Relaxed surfaces of Nb5N6 (P63/mcm)

Miller indices refer to the conventional cell with roughly a = 5.2 Å, c = 10.4 Å. A slab's termination, or an adsorbate's site, needn't be the most stable one. Unless it was free, the lattice is the bulk crystal's, which may come from another functional.

A (0001) slab with N8Nb2 beyond the crystal's formula (N32Nb22), relaxed in r2SCAN:
54
Lattice="5.2103 0 0 0 9.0245 0 0 0 27.7254" pbc="T T F"
N 0.575 3.243 6.835
N 0.322 4.361 7.133
N 3.336 6.341 7.482
N 0.755 7.458 7.614
Nb 4.875 6.084 8.365
Nb 2.254 7.475 8.662
Nb 0.092 2.995 8.926
N 4.386 1.573 9.958
N 1.684 2.995 9.959
N 4.402 4.496 9.983
N 1.676 6.103 10.004
N 4.276 7.423 10.007
N 1.785 8.982 10.036
Nb 3.523 0.025 11.221
Nb 0.888 1.425 11.269
Nb 3.41 3.045 11.263
Nb 0.906 4.564 11.306
Nb 3.455 5.967 11.294
Nb 0.807 7.556 11.311
N 1.796 0.005 12.614
N 4.312 1.538 12.587
N 1.724 2.973 12.6
N 4.366 4.516 12.63
N 1.712 6.04 12.632
N 4.31 7.492 12.625
Nb 0.009 3.001 13.755
Nb 2.591 7.526 13.77
Nb 2.62 1.499 13.956
Nb 5.202 6.024 13.97
N 0.901 1.532 15.101
N 3.499 2.984 15.094
N 0.845 4.508 15.096
N 3.486 6.052 15.125
N 0.899 7.486 15.138
N 3.414 9.019 15.111
Nb 4.403 1.468 16.415
Nb 1.755 3.058 16.431
Nb 4.305 4.461 16.42
Nb 1.8 5.98 16.462
Nb 4.322 7.599 16.456
Nb 1.687 9 16.505
N 3.425 0.042 17.69
N 0.934 1.601 17.719
N 3.534 2.921 17.721
N 0.808 4.528 17.742
N 3.526 6.029 17.766
N 0.824 7.451 17.767
Nb 5.118 6.03 18.799
Nb 2.956 1.55 19.063
Nb 0.335 2.94 19.36
N 4.455 1.566 20.112
N 1.874 2.684 20.244
N 4.888 4.663 20.593
N 4.635 5.781 20.89

A (0001) slab with N6Nb2 beyond the crystal's formula (N30Nb22), relaxed in r2SCAN:
52
Lattice="5.2103 0 0 0 9.0245 0 0 0 27.7254" pbc="T T F"
N 3.348 6.486 7.398
N 0.231 4.253 7.452
N 0.772 7.46 7.573
Nb 4.907 6.024 8.202
Nb 2.268 7.476 8.615
Nb 0.079 3.121 8.873
N 4.357 1.573 9.996
N 1.687 3.017 10.01
N 4.42 4.509 9.993
N 1.686 6.117 10.011
N 4.272 7.429 10.04
N 1.782 8.984 10.05
Nb 3.535 0.041 11.196
Nb 0.879 1.425 11.255
Nb 3.402 3.038 11.255
Nb 0.93 4.569 11.303
Nb 3.471 5.961 11.284
Nb 0.794 7.564 11.296
N 1.798 0.005 12.609
N 4.315 1.533 12.59
N 1.725 2.971 12.605
N 4.372 4.518 12.618
N 1.718 6.058 12.622
N 4.303 7.484 12.624
Nb 0.004 3.003 13.738
Nb 2.594 7.532 13.772
Nb 2.616 1.493 13.954
Nb 5.206 6.021 13.987
N 0.907 1.541 15.101
N 3.492 2.967 15.103
N 0.838 4.507 15.108
N 3.485 6.054 15.121
N 0.895 7.491 15.135
N 3.413 9.019 15.117
Nb 4.416 1.46 16.43
Nb 1.74 3.063 16.441
Nb 4.28 4.455 16.422
Nb 1.809 5.987 16.47
Nb 4.331 7.599 16.47
Nb 1.675 8.983 16.53
N 3.428 0.041 17.675
N 0.938 1.595 17.685
N 3.524 2.908 17.714
N 0.791 4.515 17.733
N 3.523 6.007 17.715
N 0.853 7.451 17.729
Nb 5.131 5.903 18.852
Nb 2.942 1.549 19.11
Nb 0.303 3 19.523
N 4.438 1.565 20.152
N 1.863 2.538 20.327
N 4.979 4.771 20.274

A (0001) slab with N4Nb2 beyond the crystal's formula (N28Nb22), relaxed in r2SCAN:
50
Lattice="5.2103 0 0 0 9.0245 0 0 0 27.7254" pbc="T T F"
N 3.856 2.742 7.471
N 2.845 8.883 7.485
Nb 2.799 1.49 8.413
Nb 5.1 3.125 8.853
Nb 2.671 7.603 8.93
N 4.318 1.586 9.886
N 1.727 2.936 9.879
N 1.758 6.081 9.944
N 4.396 4.52 9.968
N 4.287 7.511 9.986
N 1.81 9.01 9.997
Nb 0.936 4.542 11.237
Nb 3.519 0.02 11.329
Nb 0.865 1.456 11.269
Nb 3.424 3.031 11.263
Nb 3.476 5.963 11.273
Nb 0.825 7.541 11.273
N 1.759 0.005 12.621
N 4.337 1.549 12.6
N 1.709 2.974 12.594
N 4.399 4.496 12.59
N 1.717 6.041 12.592
N 4.32 7.485 12.619
Nb 0.003 3.018 13.825
Nb 2.587 7.518 13.82
Nb 2.623 1.507 13.905
Nb 5.207 6.006 13.901
N 0.891 1.54 15.107
N 3.494 2.983 15.133
N 0.812 4.529 15.136
N 3.502 6.05 15.132
N 0.873 7.476 15.126
N 3.451 9.019 15.104
Nb 1.691 9.005 16.396
Nb 4.386 1.483 16.453
Nb 1.734 3.061 16.453
Nb 4.274 4.482 16.489
Nb 1.786 5.993 16.463
Nb 4.345 7.568 16.456
N 3.401 0.014 17.729
N 0.924 1.513 17.739
N 3.452 2.944 17.782
N 0.814 4.504 17.758
N 3.484 6.088 17.846
N 0.892 7.438 17.839
Nb 2.539 1.421 18.796
Nb 0.11 5.9 18.872
Nb 2.412 7.535 19.312
N 2.366 0.142 20.24
N 1.355 6.282 20.255
